Crystal record: KTiOSe (Pmm2)

KTiOSe was modelled from RbTiOSe (Pmm2; itself a randomly generated crystal) by replacing Rb by K.

We optimised the atoms and lattice with plane-wave PBEsol in GPAW, keeping the symmetry. We then ran r2SCAN (VASP) on the result. For comparison we relaxed it with the machine-learned potential SevenNet-0.

Computing times, on virtual CPUs of a shared server
Method | k-points | One run
PBEsol (GPAW) | 11×9×6 | 2.3 min on 8 CPUs
r2SCAN (VASP) | 11×9×6 | not given
SevenNet-0 | n/a | under 1 s on 1 CPU
One run is the wall time to compute the 4-atom cell from scratch, at fixed geometry with those k-points, plus any analysis of its bands, orbitals and charges, which differs between methods.

The density of states is a broadened average over interpolated bands, and can be 20% or more from the value at the Fermi level itself. The Fermi velocity is from interpolated bands, which at times puts it 10 to 20% too low. Bulk KTiOSe was computed with parallel spins. At its relaxed geometry under PBEsol, one antiparallel start ends about 65 meV per magnetic atom higher, and no other order was tried.

Property | Method and value
Band gap (eV) | PBEsol gives 0.00, r2SCAN gives 0.14
Formation energy (eV/atom) | PBEsol gives −1.562, SevenNet-0 gives −1.684
Spin moment per atom (μB) | PBEsol gives 0.25, r2SCAN gives 0.25
Volume per atom (Å³) | PBEsol gives 23.14, SevenNet-0 gives 24.39
Density of states at E_F (states/eV per atom) | PBEsol gives 0.53
Mean Fermi velocity (10⁵ m/s) | PBEsol gives 1.9

It has no band gap in PBEsol, and the states at the Fermi level are mainly Ti d.

At 0 K, SevenNet-0 finds almost no stiffness against one strain.

The crystal is orthorhombic (Pmm2). Its primitive cell in JSON:
{"lattice_angstrom": [[3.4937, 0.0, 0.0], [0.0, 4.2472, 0.0], [0.0, 0.0, 6.2382]], "species": ["O", "Ti", "Se", "K"], "fractional": [[0.5, 0.0, 0.8326], [0.0, 0.0, 0.9598], [0.0, 0.5, 0.1599], [0.5, 0.5, 0.5776]]}